Relaxed structures from a DFT study of a vacancy of O next to a vacancy of O in SnO2 (P42/mnm)

They can include metastable forms and reference structures, such as a clean host or a free molecule. Learned potentials proposed many of the starting structures, and made any amorphous part.

A periodic cell (O190Sn96, charge +2), relaxed in r2SCAN:
286
Lattice="9.5192 9.5192 9.602 9.5192 -9.5192 -9.602 -9.5192 9.5192 -9.602" pbc="T T T"
O 0.968 -0.852 -17.664
O -0.853 0.969 -17.664
O 1.459 1.46 -16.049
Sn 2.379 -2.378 -14.411
O 0.933 -0.908 -14.427
O -0.91 0.934 -14.427
O 3.829 0.929 -14.422
Sn -2.379 2.38 -14.411
Sn 2.379 2.38 -14.421
O 0.928 3.831 -14.422
O 6.209 -3.299 -12.804
O 3.299 -1.448 -12.814
Sn 0.018 0.02 -12.817
Sn 4.754 0.005 -12.809
O 1.462 1.464 -12.821
O 6.207 1.46 -12.814
O -1.449 3.3 -12.814
O 3.295 3.296 -12.821
Sn 4.739 4.74 -12.817
Sn 0.004 4.755 -12.809
O -3.3 6.21 -12.804
O 1.459 6.208 -12.814
O 6.193 6.194 -12.838
Sn 7.123 -7.124 -11.195
O 3.831 -3.826 -11.205
Sn 2.379 -2.369 -11.206
Sn 7.122 -2.363 -11.205
O 0.928 -0.911 -11.213
O 5.672 -0.913 -11.203
O -0.912 0.929 -11.213
O 3.829 0.929 -11.21
Sn -2.37 2.38 -11.206
Sn 2.379 2.38 -11.211
Sn 7.128 2.38 -11.206
O -3.826 3.833 -11.205
O 0.928 3.831 -11.21
O 5.67 3.831 -11.213
O -0.915 5.673 -11.203
O 3.83 5.671 -11.213
Sn -7.125 7.124 -11.195
Sn -2.364 7.123 -11.205
Sn 2.379 7.129 -11.206
Sn 7.069 7.07 -11.224
O 8.044 -6.194 -9.602
Sn 4.746 -4.747 -9.602
Sn 9.468 -4.709 -9.602
O 6.217 -3.303 -9.602
O 8.062 -1.458 -9.602
O 3.297 -1.445 -9.602
Sn 0.026 0.027 -9.602
Sn 4.749 0.01 -9.602
Sn 9.506 0.012 -9.602
O 1.465 1.466 -9.602
O 6.203 1.462 -9.602
O -1.446 3.298 -9.602
O 3.293 3.294 -9.602
O 8.052 3.3 -9.602
Sn -4.748 4.748 -9.602
Sn 0.009 4.75 -9.602
Sn 4.732 4.733 -9.602
Sn 9.506 4.75 -9.602
O -3.304 6.218 -9.602
O 1.461 6.205 -9.602
O 6.174 6.175 -9.602
O -6.195 8.046 -9.602
O 7.968 7.969 -9.602
O -1.459 8.063 -9.602
O 3.299 8.053 -9.602
Sn 9.346 9.347 -9.602
Sn -4.71 9.469 -9.602
Sn 0.011 9.507 -9.602
Sn 4.748 9.507 -9.602
Sn 7.123 -7.124 -8.009
O 10.44 -5.682 -8.047
O 3.831 -3.826 -7.999
O 8.584 -3.825 -7.988
Sn 2.379 -2.369 -7.997
Sn 7.122 -2.363 -7.999
O 0.928 -0.911 -7.99
O 5.672 -0.913 -8
O 10.441 -0.91 -8.004
O -0.912 0.929 -7.99
O 3.829 0.929 -7.994
O 8.584 0.927 -7.999
Sn -2.37 2.38 -7.997
Sn 2.379 2.38 -7.992
Sn 7.128 2.38 -7.997
O -3.826 3.832 -7.999
O 0.928 3.831 -7.993
O 5.67 3.831 -7.99
O 10.445 3.846 -8.002
O -0.914 5.673 -8
O 3.83 5.671 -7.99
O 8.573 5.672 -8.001
Sn -7.125 7.124 -8.009
Sn -2.364 7.123 -7.998
Sn 2.379 7.129 -7.997
Sn 7.069 7.07 -7.98
O -3.826 8.585 -7.988
O 0.927 8.585 -7.999
O 5.671 8.573 -8.001
O -5.682 10.442 -8.047
O -0.911 10.442 -8.003
O 3.844 10.445 -8.002
O 8.075 -6.227 -6.419
Sn 9.515 -4.757 -6.403
O 6.209 -3.299 -6.4
O 10.986 -3.316 -6.419
O 8.058 -1.45 -6.4
O 3.299 -1.448 -6.39
Sn 0.018 0.02 -6.387
Sn 4.754 0.005 -6.395
Sn 9.511 0.009 -6.4
O 1.462 1.464 -6.382
O 6.207 1.46 -6.39
O 10.971 1.461 -6.401
O -1.449 3.3 -6.39
O 3.295 3.296 -6.382
O 8.053 3.306 -6.394
Sn 4.739 4.74 -6.387
Sn 0.004 4.755 -6.395
Sn 9.513 4.757 -6.402
O -3.3 6.21 -6.4
O 1.459 6.208 -6.39
O 6.193 6.194 -6.366
O 10.951 6.243 -6.417
O -6.228 8.076 -6.419
O -1.451 8.059 -6.4
O 3.305 8.054 -6.394
O 8.057 8.058 -6.438
Sn -4.758 9.517 -6.403
Sn 0.008 9.512 -6.4
Sn 4.756 9.514 -6.402
Sn 9.516 9.517 -6.415
O -3.317 10.987 -6.419
O 1.459 10.972 -6.401
O 6.242 10.952 -6.417
O 13.344 -3.851 -4.825
O 8.598 -3.839 -4.807
Sn 2.379 -2.378 -4.793
Sn 7.138 -2.38 -4.801
Sn 11.898 -2.381 -4.809
O 0.933 -0.908 -4.777
O 5.679 -0.92 -4.795
O 10.446 -0.924 -4.812
O -0.91 0.934 -4.777
O 3.83 0.929 -4.782
O 8.594 0.928 -4.79
O 13.358 0.919 -4.801
Sn -2.379 2.38 -4.793
Sn 2.379 2.38 -4.783
Sn 7.137 2.38 -4.793
Sn 11.898 2.38 -4.801
O 0.928 3.831 -4.782
O 5.667 3.826 -4.777
O 10.438 3.841 -4.801
O -0.921 5.68 -4.795
O 3.825 5.668 -4.777
O 8.59 5.689 -4.801
O 13.35 5.684 -4.812
Sn -2.381 7.14 -4.801
Sn 2.379 7.138 -4.793
Sn 7.138 7.14 -4.801
O -3.84 8.599 -4.807
O 0.927 8.595 -4.79
O 5.687 8.59 -4.801
O -0.926 10.447 -4.812
O 3.839 10.439 -4.801
Sn -2.382 11.899 -4.809
Sn 2.379 11.899 -4.801
O -3.852 13.345 -4.825
O 0.919 13.36 -4.801
O 5.683 13.351 -4.812
O 8.068 -1.46 -3.202
O 12.824 -1.465 -3.207
O 3.291 -1.443 -3.183
Sn 4.762 -0.003 -3.198
Sn 9.528 -0.007 -3.202
Sn 14.275 -0.005 -3.2
O 15.761 1.433 -3.185
O 1.459 1.46 -3.154
O 6.202 1.468 -3.183
O 10.978 1.453 -3.201
O -1.444 3.292 -3.183
O 3.299 3.3 -3.154
O 8.035 3.327 -3.185
O 12.818 3.307 -3.201
Sn -0.004 4.763 -3.198
Sn 4.761 4.762 -3.187
Sn 9.521 4.765 -3.2
Sn 14.269 4.767 -3.202
O 1.466 6.203 -3.183
O 6.22 6.221 -3.164
O 10.972 6.225 -3.207
O 3.326 8.036 -3.185
O -1.461 8.069 -3.202
O 8.084 8.085 -3.236
Sn -0.008 9.529 -3.202
Sn 4.764 9.522 -3.2
O 1.452 10.98 -3.201
O 6.224 10.973 -3.207
O -1.466 12.825 -3.207
O 3.306 12.818 -3.201
Sn -0.006 14.277 -3.2
Sn 4.766 14.27 -3.202
O 1.432 15.762 -3.185
O 5.693 -0.934 -1.614
O 10.446 -0.934 -1.603
O 15.19 -0.946 -1.601
O 3.837 0.922 -1.555
O 8.608 0.923 -1.598
O 13.363 0.926 -1.599
Sn 2.379 2.38 -1.582
Sn 7.154 2.365 -1.593
Sn 11.898 2.38 -1.6
O 0.921 3.837 -1.555
O 10.433 3.834 -1.6
O 15.188 3.837 -1.598
O -0.935 5.694 -1.614
O 8.606 5.706 -1.601
Sn 2.364 7.155 -1.593
Sn 7.208 7.209 -1.622
O 0.922 8.609 -1.598
O 5.704 8.607 -1.601
O -0.935 10.447 -1.603
O 3.832 10.433 -1.599
Sn 2.379 11.899 -1.6
O 0.926 13.365 -1.599
O -0.947 15.191 -1.601
O 3.836 15.189 -1.598
O 0.968 -0.852 -1.54
O -0.853 0.969 -1.54
O 5.611 3.791 -1.54
O 3.79 5.612 -1.54
O 6.233 1.435 0
O 15.761 1.422 0
O 10.981 1.45 0
O 8.035 3.338 0
O 12.815 3.31 0
Sn 9.529 4.772 0
Sn 4.931 4.932 0
O 1.434 6.233 0
O 10.978 6.227 0
O 6.309 6.31 0
O 3.337 8.036 0
O 8.103 8.104 0
Sn 4.771 9.53 0
O 1.449 10.982 0
O 6.225 10.979 0
O 3.309 12.816 0
O 1.421 15.762 0
O 5.611 3.791 1.54
O 3.79 5.612 1.54
Sn 2.379 2.38 1.583
Sn 7.154 2.365 1.593
Sn 11.898 2.38 1.6
O 10.433 3.834 1.6
O 15.188 3.837 1.599
O 8.606 5.706 1.601
Sn 2.364 7.155 1.593
Sn 7.208 7.209 1.622
O 5.704 8.607 1.601
O 3.832 10.433 1.6
Sn 2.379 11.899 1.6
O 3.836 15.189 1.598
O 3.299 3.3 3.155
O 8.035 3.327 3.185
O 12.818 3.307 3.201
Sn 4.761 4.762 3.187
Sn 9.521 4.765 3.2
Sn 14.269 4.767 3.202
O 6.22 6.221 3.164
O 10.972 6.225 3.208
O 3.326 8.036 3.185
O 8.084 8.085 3.236
Sn 4.764 9.522 3.2
O 6.224 10.973 3.208
O 3.306 12.818 3.201
Sn 4.766 14.27 3.202
O 8.59 5.689 4.801
O 13.35 5.684 4.812
Sn 7.138 7.14 4.801
O 5.687 8.59 4.801
O 5.683 13.351 4.812
O 8.057 8.058 6.438
Sn 9.516 9.517 6.415
